Relaxed structures from a DFT study of an adlayer of N(CH3)2 on Si/Ti-terminated Ti5Si3(0001)

They can include metastable forms and reference structures, such as a clean host or a free molecule. Learned potentials proposed many of the starting structures, and made any amorphous part.

A slab (C2H6NSi36Ti54, net moment 0.7 μB), relaxed in rev-vdW-DF2 with the first 48 atoms held:
99
Lattice="12.894 0 0 -6.447 11.1665 0 0 0 25" pbc="T T F"
Si 6.447 0.807 6
Si 2.525 1.458 6
Si 10.369 1.458 6
Ti 0 1.858 6
Ti 4.838 2.793 6
Ti 8.056 2.793 6
Si 0 4.529 6
Si 3.922 5.18 6
Si 8.972 5.18 6
Ti 6.447 5.58 6
Ti -1.609 6.515 6
Ti 1.609 6.515 6
Si 6.447 8.251 6
Si -2.525 8.902 6
Si 2.525 8.902 6
Ti 0 9.303 6
Ti -4.838 10.237 6
Ti 4.838 10.237 6
Ti 4.298 0 7.276
Ti 8.596 0 7.276
Ti -2.149 3.722 7.276
Ti 2.149 3.722 7.276
Ti -4.298 7.444 7.276
Ti 4.298 7.444 7.276
Ti 1.609 0.929 8.552
Ti 11.285 0.929 8.552
Ti 6.447 1.864 8.552
Si 3.922 2.264 8.552
Si 8.972 2.264 8.552
Si 0 2.915 8.552
Ti 4.838 4.651 8.552
Ti 8.056 4.651 8.552
Ti 0 5.586 8.552
Si -2.525 5.987 8.552
Si 2.525 5.987 8.552
Si 6.447 6.637 8.552
Ti -1.609 8.373 8.552
Ti 1.609 8.373 8.552
Ti 6.447 9.308 8.552
Si -3.922 9.709 8.552
Si 3.922 9.709 8.552
Si 0 10.36 8.552
Ti 4.298 0 9.829
Ti 8.596 0 9.829
Ti -2.149 3.722 9.829
Ti 2.149 3.722 9.829
Ti -4.298 7.444 9.829
Ti 4.298 7.444 9.829
Ti 4.881 2.818 11.024
Ti 8.033 2.806 11.049
Ti 6.448 5.529 11.023
Si 6.448 0.774 11.126
Si 2.575 1.491 11.132
Si 10.336 1.477 11.113
Ti 0.006 1.831 11.081
Si -0.002 4.504 11.081
Si 3.897 5.195 11.141
Si 9.002 5.196 11.126
Ti -1.58 6.533 11.081
Ti 1.582 6.531 11.092
Si 6.444 8.191 11.133
Si -2.546 8.915 11.072
Si 2.545 8.917 11.081
Ti -0.001 9.269 11.081
Ti 4.864 10.246 11.081
Ti -4.863 10.252 11.09
Ti -2.12 3.747 12.536
Ti 2.103 3.773 12.54
Ti -4.241 7.468 12.525
Ti 4.23 7.459 12.54
Ti -2.141 11.106 12.525
Ti 2.142 11.13 12.536
Ti 1.585 0.914 13.477
Ti 11.319 0.91 13.462
Ti 6.472 1.98 13.502
Si 3.876 2.246 13.456
Ti 7.969 4.574 13.502
Ti -0.008 5.572 13.475
Si 6.44 6.689 13.452
Ti -1.608 8.373 13.46
Ti 1.618 8.388 13.475
Ti 6.448 9.338 13.477
Si 9.018 2.239 13.575
Ti 4.905 4.614 13.598
Si -0.003 2.878 13.705
Si -2.513 5.992 13.684
Si 2.496 6.003 13.715
Si -3.955 9.728 13.72
Si 3.954 9.731 13.706
Si 0.001 10.348 13.684
N 6.352 3.783 15.006
H 5.545 1.766 15.317
H 7.7 5.49 15.312
C 6.102 2.589 15.851
C 7.256 4.603 15.851
H 7.031 2.188 16.292
H 8.062 4.002 16.307
H 5.393 2.828 16.662
H 6.688 5.109 16.651

A slab (C2H6NSi36Ti54, net moment 0.7 μB), relaxed in rev-vdW-DF2 with the first 48 atoms held:
99
Lattice="12.894 0 0 -6.447 11.1665 0 0 0 25" pbc="T T F"
Si 6.447 0.807 6
Si 2.525 1.458 6
Si 10.369 1.458 6
Ti 0 1.858 6
Ti 4.838 2.793 6
Ti 8.056 2.793 6
Si 0 4.529 6
Si 3.922 5.18 6
Si 8.972 5.18 6
Ti 6.447 5.58 6
Ti -1.609 6.515 6
Ti 1.609 6.515 6
Si 6.447 8.251 6
Si -2.525 8.902 6
Si 2.525 8.902 6
Ti 0 9.303 6
Ti -4.838 10.237 6
Ti 4.838 10.237 6
Ti 4.298 0 7.276
Ti 8.596 0 7.276
Ti -2.149 3.722 7.276
Ti 2.149 3.722 7.276
Ti -4.298 7.444 7.276
Ti 4.298 7.444 7.276
Ti 1.609 0.929 8.552
Ti 11.285 0.929 8.552
Ti 6.447 1.864 8.552
Si 3.922 2.264 8.552
Si 8.972 2.264 8.552
Si 0 2.915 8.552
Ti 4.838 4.651 8.552
Ti 8.056 4.651 8.552
Ti 0 5.586 8.552
Si -2.525 5.987 8.552
Si 2.525 5.987 8.552
Si 6.447 6.637 8.552
Ti -1.609 8.373 8.552
Ti 1.609 8.373 8.552
Ti 6.447 9.308 8.552
Si -3.922 9.709 8.552
Si 3.922 9.709 8.552
Si 0 10.36 8.552
Ti 4.298 0 9.829
Ti 8.596 0 9.829
Ti -2.149 3.722 9.829
Ti 2.149 3.722 9.829
Ti -4.298 7.444 9.829
Ti 4.298 7.444 9.829
Si 6.437 0.786 11.068
Si 2.551 1.472 11.075
Si 10.331 1.489 11.127
Ti 0 1.828 11.075
Ti 4.855 2.817 11.077
Ti 8.015 2.817 11.064
Si -0.006 4.493 11.091
Si 3.884 5.203 11.096
Si 8.997 5.196 11.084
Ti 6.441 5.545 11.089
Ti -1.582 6.536 11.089
Ti 1.574 6.521 11.073
Si 6.444 8.214 11.073
Si -2.563 8.921 11.106
Si 2.551 8.911 11.092
Ti -0.01 9.279 11.085
Ti -4.865 10.249 11.054
Ti 4.869 10.266 11.175
Ti 4.31 0.015 12.532
Ti 2.134 3.706 12.534
Ti -2.156 3.75 12.544
Ti 8.584 7.416 12.537
Ti 2.098 11.159 12.499
Ti 4.304 7.454 12.557
Ti 1.602 0.92 13.424
Ti 6.431 1.866 13.442
Ti 1.556 8.347 13.425
Ti 6.484 9.249 13.441
Ti 4.807 4.655 13.467
Ti 8.062 4.658 13.466
Ti -0.004 5.563 13.477
Ti -1.616 8.379 13.476
Ti 11.207 0.95 13.582
Si 8.925 2.285 13.623
Si -3.927 9.715 13.61
Si 3.939 2.281 13.677
Si -0.022 2.865 13.674
Si -2.489 6.015 13.698
Si 2.489 5.997 13.663
Si 6.441 6.581 13.694
Si 3.846 9.709 13.703
Si -0.012 10.321 13.702
H 6.607 10.37 15.207
N 4.468 10.718 15.224
H 8.942 0.064 15.796
C 5.689 10.178 15.839
H 5.602 9.102 16.092
C 3.436 10.92 16.267
H 3.264 9.985 16.831
H 5.944 10.732 16.759
H 10.211 0.537 16.97

A slab (C4H12N2Si36Ti54, net moment 2.7 μB), relaxed in rev-vdW-DF2 with the first 48 atoms held:
108
Lattice="12.894 0 0 -6.447 11.1665 0 0 0 25" pbc="T T F"
Si 6.447 0.807 6
Si 2.525 1.458 6
Si 10.369 1.458 6
Ti 0 1.858 6
Ti 4.838 2.793 6
Ti 8.056 2.793 6
Si 0 4.529 6
Si 3.922 5.18 6
Si 8.972 5.18 6
Ti 6.447 5.58 6
Ti -1.609 6.515 6
Ti 1.609 6.515 6
Si 6.447 8.251 6
Si -2.525 8.902 6
Si 2.525 8.902 6
Ti 0 9.303 6
Ti -4.838 10.237 6
Ti 4.838 10.237 6
Ti 4.298 0 7.276
Ti 8.596 0 7.276
Ti -2.149 3.722 7.276
Ti 2.149 3.722 7.276
Ti -4.298 7.444 7.276
Ti 4.298 7.444 7.276
Ti 1.609 0.929 8.552
Ti 11.285 0.929 8.552
Ti 6.447 1.864 8.552
Si 3.922 2.264 8.552
Si 8.972 2.264 8.552
Si 0 2.915 8.552
Ti 4.838 4.651 8.552
Ti 8.056 4.651 8.552
Ti 0 5.586 8.552
Si -2.525 5.987 8.552
Si 2.525 5.987 8.552
Si 6.447 6.637 8.552
Ti -1.609 8.373 8.552
Ti 1.609 8.373 8.552
Ti 6.447 9.308 8.552
Si -3.922 9.709 8.552
Si 3.922 9.709 8.552
Si 0 10.36 8.552
Ti 4.298 0 9.829
Ti 8.596 0 9.829
Ti -2.149 3.722 9.829
Ti 2.149 3.722 9.829
Ti -4.298 7.444 9.829
Ti 4.298 7.444 9.829
Ti 0.005 1.814 11.023
Ti 4.883 2.818 11.031
Ti 6.448 5.529 11.031
Ti 4.879 10.255 11.022
Si 6.447 0.788 11.095
Ti 8.037 2.804 11.063
Si -0.004 4.476 11.126
Si 3.913 5.185 11.095
Si 8.988 5.189 11.095
Ti -1.583 6.524 11.087
Ti 1.587 6.529 11.109
Si -2.551 8.917 11.098
Si 2.569 8.932 11.126
Ti 0.005 9.275 11.087
Ti -4.859 10.25 11.057
Si 2.575 1.492 11.169
Si 10.34 1.475 11.169
Si 6.443 8.19 11.169
Ti 8.521 0.013 12.534
Ti 2.181 3.821 12.526
Ti 10.697 3.781 12.534
Ti -4.244 7.405 12.52
Ti 4.228 7.366 12.525
Ti -2.088 11.14 12.52
Ti 1.516 0.837 13.506
Ti 6.464 1.969 13.496
Si 3.852 2.231 13.479
Si -0.004 2.958 13.454
Ti 7.974 4.585 13.496
Ti -0.008 5.605 13.491
Si 6.441 6.716 13.479
Ti -1.573 8.353 13.46
Ti 1.589 8.371 13.491
Ti 6.48 9.436 13.507
Si 3.882 9.69 13.453
Ti 11.377 0.876 13.594
Si 9.032 2.23 13.609
Ti 4.918 4.606 13.588
Si -3.873 9.68 13.589
Si -2.503 6.002 13.746
Si -0.003 10.334 13.746
Si 2.484 6.011 13.806
N 12.808 0.046 15.024
N 6.351 3.777 15.012
H 1.26 1.75 15.327
H 5.547 1.759 15.32
H 7.696 5.483 15.321
H 5.561 9.19 15.324
C 0.822 0.861 15.866
C 6.104 2.582 15.854
C 7.263 4.588 15.854
C 6.103 10.018 15.866
H 1.632 0.256 16.312
H 7.034 2.179 16.293
H 8.078 3.984 16.291
H 7.029 9.623 16.321
H 0.26 1.362 16.674
H 5.397 2.821 16.669
H 6.704 5.078 16.671
H 5.38 10.255 16.666

A slab (C4H12N2Si36Ti54, net moment 2.7 μB), relaxed in rev-vdW-DF2 with the first 48 atoms held:
108
Lattice="12.894 0 0 -6.447 11.1665 0 0 0 25" pbc="T T F"
Si 6.447 0.807 6
Si 2.525 1.458 6
Si 10.369 1.458 6
Ti 0 1.858 6
Ti 4.838 2.793 6
Ti 8.056 2.793 6
Si 0 4.529 6
Si 3.922 5.18 6
Si 8.972 5.18 6
Ti 6.447 5.58 6
Ti -1.609 6.515 6
Ti 1.609 6.515 6
Si 6.447 8.251 6
Si -2.525 8.902 6
Si 2.525 8.902 6
Ti 0 9.303 6
Ti -4.838 10.237 6
Ti 4.838 10.237 6
Ti 4.298 0 7.276
Ti 8.596 0 7.276
Ti -2.149 3.722 7.276
Ti 2.149 3.722 7.276
Ti -4.298 7.444 7.276
Ti 4.298 7.444 7.276
Ti 1.609 0.929 8.552
Ti 11.285 0.929 8.552
Ti 6.447 1.864 8.552
Si 3.922 2.264 8.552
Si 8.972 2.264 8.552
Si 0 2.915 8.552
Ti 4.838 4.651 8.552
Ti 8.056 4.651 8.552
Ti 0 5.586 8.552
Si -2.525 5.987 8.552
Si 2.525 5.987 8.552
Si 6.447 6.637 8.552
Ti -1.609 8.373 8.552
Ti 1.609 8.373 8.552
Ti 6.447 9.308 8.552
Si -3.922 9.709 8.552
Si 3.922 9.709 8.552
Si 0 10.36 8.552
Ti 4.298 0 9.829
Ti 8.596 0 9.829
Ti -2.149 3.722 9.829
Ti 2.149 3.722 9.829
Ti -4.298 7.444 9.829
Ti 4.298 7.444 9.829
Ti 0.004 1.837 11.049
Ti 4.881 2.819 11.031
Ti 6.447 5.536 11.041
Ti -4.879 10.262 11.027
Ti 4.877 10.255 11.022
Si 6.449 0.792 11.083
Ti 8.031 2.808 11.053
Si -0.002 4.499 11.105
Si 3.909 5.184 11.109
Si 8.99 5.185 11.093
Ti -1.59 6.536 11.087
Ti 1.592 6.533 11.098
Si -2.573 8.927 11.119
Si 2.569 8.928 11.126
Ti -0.002 9.273 11.098
Si 2.574 1.492 11.168
Si 10.334 1.478 11.153
Si 6.442 8.197 11.188
Ti 8.511 0.003 12.523
Ti -2.17 3.778 12.533
Ti 2.154 3.807 12.536
Ti -4.254 7.377 12.519
Ti 4.236 7.37 12.533
Ti -2.063 11.154 12.51
Ti 1.486 0.891 13.508
Ti 11.422 0.885 13.497
Ti 6.474 1.987 13.486
Si 3.849 2.235 13.479
Ti 7.979 4.569 13.494
Ti -0.007 5.625 13.468
Si 6.437 6.706 13.496
Ti -1.593 8.361 13.484
Ti 1.593 8.369 13.491
Si -3.888 9.683 13.457
Si 3.886 9.684 13.455
Si 9.044 2.224 13.589
Si -0.002 2.97 13.581
Ti 4.902 4.606 13.599
Ti 6.447 9.404 13.604
Si -2.501 5.995 13.748
Si 2.486 6.004 13.786
Si -0.001 10.327 13.765
N 6.356 3.773 15.008
N 6.445 11.069 15.025
H 2.148 0.212 15.327
H 10.742 0.246 15.319
H 5.567 1.749 15.31
H 7.71 5.474 15.314
C 1.159 0.279 15.867
C 11.73 0.285 15.864
C 6.106 2.579 15.851
C 7.265 4.587 15.851
H 1.043 1.283 16.312
H 11.859 1.281 16.322
H 7.033 2.184 16.303
H 8.073 3.982 16.3
H 5.386 2.814 16.654
H 6.702 5.09 16.657
H -5.137 10.707 16.674
H 5.115 10.705 16.659

A slab (C6H18N3Si36Ti54, net moment 1.3 μB), relaxed in rev-vdW-DF2 with the first 48 atoms held:
117
Lattice="12.894 0 0 -6.447 11.1665 0 0 0 25" pbc="T T F"
Si 6.447 0.807 6
Si 2.525 1.458 6
Si 10.369 1.458 6
Ti 0 1.858 6
Ti 4.838 2.793 6
Ti 8.056 2.793 6
Si 0 4.529 6
Si 3.922 5.18 6
Si 8.972 5.18 6
Ti 6.447 5.58 6
Ti -1.609 6.515 6
Ti 1.609 6.515 6
Si 6.447 8.251 6
Si -2.525 8.902 6
Si 2.525 8.902 6
Ti 0 9.303 6
Ti -4.838 10.237 6
Ti 4.838 10.237 6
Ti 4.298 0 7.276
Ti 8.596 0 7.276
Ti -2.149 3.722 7.276
Ti 2.149 3.722 7.276
Ti -4.298 7.444 7.276
Ti 4.298 7.444 7.276
Ti 1.609 0.929 8.552
Ti 11.285 0.929 8.552
Ti 6.447 1.864 8.552
Si 3.922 2.264 8.552
Si 8.972 2.264 8.552
Si 0 2.915 8.552
Ti 4.838 4.651 8.552
Ti 8.056 4.651 8.552
Ti 0 5.586 8.552
Si -2.525 5.987 8.552
Si 2.525 5.987 8.552
Si 6.447 6.637 8.552
Ti -1.609 8.373 8.552
Ti 1.609 8.373 8.552
Ti 6.447 9.308 8.552
Si -3.922 9.709 8.552
Si 3.922 9.709 8.552
Si 0 10.36 8.552
Ti 4.298 0 9.829
Ti 8.596 0 9.829
Ti -2.149 3.722 9.829
Ti 2.149 3.722 9.829
Ti -4.298 7.444 9.829
Ti 4.298 7.444 9.829
Ti 0.009 1.815 11.031
Ti 4.88 2.807 11.031
Ti 6.456 5.537 11.031
Ti -1.567 6.529 11.031
Ti 0.009 9.259 11.031
Ti 4.88 10.252 11.031
Si 10.357 1.465 11.12
Ti 8.043 2.801 11.09
Si 3.91 5.187 11.12
Ti 1.596 6.523 11.09
Si -2.537 8.909 11.12
Ti -4.85 10.245 11.09
Si 6.442 0.755 11.151
Si 2.567 1.488 11.151
Si -0.005 4.477 11.151
Si 9.014 5.21 11.151
Si 6.442 8.2 11.151
Si 2.567 8.932 11.151
Ti 8.609 0.049 12.513
Ti 10.708 3.687 12.513
Ti 2.161 3.771 12.513
Ti 4.262 7.409 12.513
Ti -4.286 7.494 12.513
Ti -2.186 11.131 12.513
Ti 1.525 0.855 13.514
Ti 6.47 1.975 13.514
Si 3.866 2.235 13.486
Si -0.002 2.979 13.486
Ti 7.972 4.577 13.514
Ti 0.023 5.697 13.514
Si -2.581 5.957 13.486
Si 6.445 6.701 13.486
Ti 1.525 8.299 13.514
Ti 6.47 9.42 13.514
Si 3.866 9.679 13.486
Si -0.002 10.424 13.486
Ti 11.378 0.876 13.588
Ti 4.931 4.598 13.588
Ti -1.516 8.32 13.588
Si 9.019 2.238 13.691
Si 2.572 5.96 13.69
Si -3.875 9.682 13.691
N 12.793 0.058 15.036
N 6.346 3.78 15.036
N -0.101 7.503 15.036
H 1.242 1.762 15.34
H 5.545 1.763 15.339
H -0.904 5.487 15.339
H 7.69 5.483 15.34
H 1.245 9.205 15.339
H 5.546 9.207 15.339
C 0.807 0.872 15.878
C 6.096 2.586 15.878
C 7.254 4.594 15.878
C -0.352 6.31 15.877
C 0.808 8.316 15.878
C 6.096 10.031 15.878
H 1.619 0.268 16.322
H 7.025 2.187 16.323
H 8.066 3.989 16.322
H 0.577 5.909 16.322
H 1.619 7.712 16.323
H 7.025 9.633 16.324
H 0.244 1.369 16.689
H 5.382 2.825 16.687
H 6.691 5.09 16.689
H -1.065 6.549 16.687
H 0.245 8.814 16.688
H 5.382 10.27 16.687

A slab (C6H18N3Si36Ti54, net moment 1.3 μB), relaxed in rev-vdW-DF2 with the first 48 atoms held:
117
Lattice="12.894 0 0 -6.447 11.1665 0 0 0 25" pbc="T T F"
Si 6.447 0.807 6
Si 2.525 1.458 6
Si 10.369 1.458 6
Ti 0 1.858 6
Ti 4.838 2.793 6
Ti 8.056 2.793 6
Si 0 4.529 6
Si 3.922 5.18 6
Si 8.972 5.18 6
Ti 6.447 5.58 6
Ti -1.609 6.515 6
Ti 1.609 6.515 6
Si 6.447 8.251 6
Si -2.525 8.902 6
Si 2.525 8.902 6
Ti 0 9.303 6
Ti -4.838 10.237 6
Ti 4.838 10.237 6
Ti 4.298 0 7.276
Ti 8.596 0 7.276
Ti -2.149 3.722 7.276
Ti 2.149 3.722 7.276
Ti -4.298 7.444 7.276
Ti 4.298 7.444 7.276
Ti 1.609 0.929 8.552
Ti 11.285 0.929 8.552
Ti 6.447 1.864 8.552
Si 3.922 2.264 8.552
Si 8.972 2.264 8.552
Si 0 2.915 8.552
Ti 4.838 4.651 8.552
Ti 8.056 4.651 8.552
Ti 0 5.586 8.552
Si -2.525 5.987 8.552
Si 2.525 5.987 8.552
Si 6.447 6.637 8.552
Ti -1.609 8.373 8.552
Ti 1.609 8.373 8.552
Ti 6.447 9.308 8.552
Si -3.922 9.709 8.552
Si 3.922 9.709 8.552
Si 0 10.36 8.552
Ti 4.298 0 9.829
Ti 8.596 0 9.829
Ti -2.149 3.722 9.829
Ti 2.149 3.722 9.829
Ti -4.298 7.444 9.829
Ti 4.298 7.444 9.829
Ti -0.001 1.814 11.042
Ti 4.874 2.805 11.047
Ti 8.017 2.816 11.04
Ti -1.571 6.537 11.041
Ti -0.009 9.264 11.046
Ti -4.867 10.264 11.045
Si 10.324 1.479 11.135
Si 0.004 4.481 11.133
Si 3.904 5.196 11.123
Si 9.011 5.207 11.134
Ti 6.455 5.562 11.063
Ti 1.589 6.517 11.062
Si 6.442 8.228 11.121
Si 2.547 8.909 11.121
Ti 4.849 10.254 11.063
Si 6.448 0.763 11.164
Si 2.561 1.48 11.164
Si -2.565 8.923 11.167
Ti 4.298 0.001 12.514
Ti -2.148 3.723 12.488
Ti 2.164 3.745 12.511
Ti 4.299 7.445 12.524
Ti 8.565 7.444 12.51
Ti 2.162 11.139 12.511
Ti 11.371 0.844 13.5
Si 3.88 2.235 13.524
Si 9.017 2.225 13.503
Si 0.011 2.973 13.507
Ti 4.968 4.615 13.497
Ti 7.94 4.619 13.503
Ti 0.031 5.703 13.499
Si -2.58 5.968 13.506
Ti 1.513 8.278 13.495
Ti 6.413 9.439 13.495
Si -3.875 9.685 13.52
Si -0.005 10.411 13.523
Ti 1.53 0.888 13.616
Ti 6.453 1.952 13.615
Si 2.59 5.958 13.625
Si 6.439 6.706 13.63
Ti -1.534 8.325 13.618
Si 3.866 9.667 13.628
N 0.078 0.047 15.034
N 6.45 3.629 15.035
N -0.078 7.487 15.034
H 11.619 1.744 15.332
H 8.598 3.948 15.332
H 4.304 3.988 15.33
H -0.872 5.466 15.331
H 1.308 9.165 15.326
H 7.287 9.174 15.325
C 12.058 0.857 15.873
C 5.293 4.019 15.874
C 7.611 4.011 15.874
C -0.323 6.289 15.872
C 0.839 8.295 15.871
C 6.767 10.014 15.87
H 11.247 0.25 16.314
H 5.427 5.014 16.332
H 7.492 5.017 16.317
H 0.608 5.89 16.313
H 1.634 7.681 16.331
H 5.839 9.632 16.331
H -0.276 1.357 16.685
H 5.12 3.272 16.67
H 7.764 3.276 16.684
H -1.036 6.523 16.684
H 0.279 8.821 16.665
H -5.391 10.237 16.663

A slab (C6H18N3Si36Ti54, net moment 1.3 μB), relaxed in rev-vdW-DF2 with the first 48 atoms held:
117
Lattice="12.894 0 0 -6.447 11.1665 0 0 0 25" pbc="T T F"
Si 6.447 0.807 6
Si 2.525 1.458 6
Si 10.369 1.458 6
Ti 0 1.858 6
Ti 4.838 2.793 6
Ti 8.056 2.793 6
Si 0 4.529 6
Si 3.922 5.18 6
Si 8.972 5.18 6
Ti 6.447 5.58 6
Ti -1.609 6.515 6
Ti 1.609 6.515 6
Si 6.447 8.251 6
Si -2.525 8.902 6
Si 2.525 8.902 6
Ti 0 9.303 6
Ti -4.838 10.237 6
Ti 4.838 10.237 6
Ti 4.298 0 7.276
Ti 8.596 0 7.276
Ti -2.149 3.722 7.276
Ti 2.149 3.722 7.276
Ti -4.298 7.444 7.276
Ti 4.298 7.444 7.276
Ti 1.609 0.929 8.552
Ti 11.285 0.929 8.552
Ti 6.447 1.864 8.552
Si 3.922 2.264 8.552
Si 8.972 2.264 8.552
Si 0 2.915 8.552
Ti 4.838 4.651 8.552
Ti 8.056 4.651 8.552
Ti 0 5.586 8.552
Si -2.525 5.987 8.552
Si 2.525 5.987 8.552
Si 6.447 6.637 8.552
Ti -1.609 8.373 8.552
Ti 1.609 8.373 8.552
Ti 6.447 9.308 8.552
Si -3.922 9.709 8.552
Si 3.922 9.709 8.552
Si 0 10.36 8.552
Ti 4.298 0 9.829
Ti 8.596 0 9.829
Ti -2.149 3.722 9.829
Ti 2.149 3.722 9.829
Ti -4.298 7.444 9.829
Ti 4.298 7.444 9.829
Ti -0.009 1.817 11.034
Ti 6.455 5.541 11.034
Ti -1.572 6.529 11.046
Ti 0.008 9.261 11.035
Ti 4.876 10.262 11.04
Si 6.438 0.758 11.144
Si 2.544 1.471 11.124
Ti 4.856 2.796 11.062
Ti 8.019 2.816 11.053
Si 0.003 4.481 11.143
Si 3.903 5.189 11.113
Ti 1.593 6.526 11.071
Si 6.447 8.204 11.145
Si -2.538 8.915 11.137
Si 2.566 8.927 11.136
Ti -4.853 10.238 11.076
Si 10.332 1.483 11.154
Si 9.007 5.21 11.167
Ti 4.26 0.002 12.525
Ti 8.592 0.011 12.497
Ti -2.154 3.731 12.506
Ti 2.176 3.733 12.513
Ti 4.279 7.425 12.501
Ti -4.284 7.487 12.521
Ti 1.507 0.847 13.499
Ti 6.412 1.972 13.51
Si 9.02 2.247 13.529
Si 0 2.976 13.497
Ti 4.947 4.554 13.489
Ti 0.039 5.699 13.507
Si -2.576 5.971 13.517
Si 6.458 6.697 13.497
Ti 1.522 8.284 13.501
Ti 6.467 9.416 13.512
Si 3.868 9.684 13.503
Si -0.014 10.419 13.497
Ti 11.365 0.884 13.604
Si 3.862 2.23 13.625
Ti 7.978 4.613 13.616
Si 2.586 5.95 13.64
Ti -1.519 8.328 13.601
Si -3.872 9.686 13.664
N 12.801 0.055 15.037
N 6.526 3.774 15.035
N -0.083 7.494 15.033
H 1.281 1.741 15.331
H 7.323 1.756 15.341
H -0.876 5.473 15.335
H 5.142 5.453 15.319
H 1.271 9.191 15.331
H 5.548 9.207 15.341
C 0.824 0.864 15.874
C 6.769 2.579 15.877
C 5.61 4.587 15.869
C -0.332 6.3 15.874
C 0.827 8.307 15.873
C 6.107 10.027 15.878
H 1.625 0.252 16.327
H 5.836 2.179 16.312
H 4.815 3.976 16.331
H 0.598 5.904 16.32
H 1.634 7.7 16.321
H 7.038 9.623 16.314
H 0.265 1.379 16.676
H 7.476 2.814 16.692
H 6.171 5.113 16.661
H -1.049 6.535 16.681
H 0.265 8.811 16.679
H 5.402 10.266 16.695

A slab (C8H24N4Si36Ti54, net moment 1.2 μB), relaxed in rev-vdW-DF2 with the first 48 atoms held:
126
Lattice="12.894 0 0 -6.447 11.1665 0 0 0 25" pbc="T T F"
Si 6.447 0.807 6
Si 2.525 1.458 6
Si 10.369 1.458 6
Ti 0 1.858 6
Ti 4.838 2.793 6
Ti 8.056 2.793 6
Si 0 4.529 6
Si 3.922 5.18 6
Si 8.972 5.18 6
Ti 6.447 5.58 6
Ti -1.609 6.515 6
Ti 1.609 6.515 6
Si 6.447 8.251 6
Si -2.525 8.902 6
Si 2.525 8.902 6
Ti 0 9.303 6
Ti -4.838 10.237 6
Ti 4.838 10.237 6
Ti 4.298 0 7.276
Ti 8.596 0 7.276
Ti -2.149 3.722 7.276
Ti 2.149 3.722 7.276
Ti -4.298 7.444 7.276
Ti 4.298 7.444 7.276
Ti 1.609 0.929 8.552
Ti 11.285 0.929 8.552
Ti 6.447 1.864 8.552
Si 3.922 2.264 8.552
Si 8.972 2.264 8.552
Si 0 2.915 8.552
Ti 4.838 4.651 8.552
Ti 8.056 4.651 8.552
Ti 0 5.586 8.552
Si -2.525 5.987 8.552
Si 2.525 5.987 8.552
Si 6.447 6.637 8.552
Ti -1.609 8.373 8.552
Ti 1.609 8.373 8.552
Ti 6.447 9.308 8.552
Si -3.922 9.709 8.552
Si 3.922 9.709 8.552
Si 0 10.36 8.552
Ti 4.298 0 9.829
Ti 8.596 0 9.829
Ti -2.149 3.722 9.829
Ti 2.149 3.722 9.829
Ti -4.298 7.444 9.829
Ti 4.298 7.444 9.829
Ti 0 1.826 11.037
Ti -1.577 6.541 11.03
Ti -0.006 9.262 11.03
Ti 4.865 10.254 11.038
Si 6.443 0.753 11.14
Si 2.554 1.489 11.127
Si 10.346 1.472 11.146
Ti 4.88 2.808 11.052
Ti 8.045 2.8 11.06
Si -0.003 4.493 11.141
Si 9.016 5.21 11.14
Ti 6.456 5.537 11.053
Ti 1.588 6.527 11.063
Si 6.434 8.211 11.127
Si -2.558 8.921 11.142
Si 2.555 8.922 11.14
Ti -4.868 10.255 11.083
Si 3.9 5.193 11.153
Ti 4.25 0.016 12.516
Ti 8.595 0.009 12.503
Ti 10.736 3.719 12.503
Ti 2.154 3.759 12.506
Ti 4.269 7.423 12.507
Ti 8.557 7.478 12.517
Ti 1.542 0.876 13.52
Ti 6.493 2.002 13.486
Si 3.906 2.293 13.535
Si 0.002 2.982 13.509
Ti 7.96 4.543 13.486
Ti 0.003 5.721 13.508
Si -2.604 5.971 13.478
Si 6.413 6.638 13.537
Ti 1.494 8.304 13.509
Ti 6.461 9.394 13.52
Si 3.868 9.675 13.513
Si -0.025 10.437 13.477
Ti 11.409 0.859 13.584
Si 9.073 2.206 13.585
Si 2.514 5.993 13.607
Ti -1.548 8.338 13.584
Si -3.881 9.686 13.648
Ti 4.867 4.632 14.151
N 12.816 0.051 15.044
N -0.142 7.528 15.028
N 6.603 3.632 15.056
H 1.249 1.765 15.347
H -0.916 5.496 15.332
H 1.231 9.215 15.332
H 5.779 1.621 15.371
H 7.928 5.353 15.373
H 5.551 9.213 15.353
C 0.835 0.863 15.882
C 6.335 2.445 15.9
C 7.494 4.458 15.902
N 4.151 5.035 15.935
C -0.416 6.347 15.879
C 0.742 8.359 15.879
C 6.132 10.021 15.884
H 3.046 3.25 16.12
H 5.128 6.892 16.131
H 1.659 0.261 16.308
H 7.262 2.031 16.334
H 8.316 3.864 16.337
H 7.07 9.608 16.299
H 0.493 5.977 16.383
H 1.515 7.758 16.388
C 3.197 4.204 16.644
H -1.178 6.586 16.643
H 0.152 8.901 16.64
H 0.279 1.345 16.707
H 5.634 2.715 16.709
H 2.207 4.704 16.722
H 6.907 4.93 16.71
C 4.387 6.272 16.654
H 3.454 6.869 16.745
H 5.447 10.261 16.717
H 3.538 3.994 17.68
H 4.749 6.075 17.686
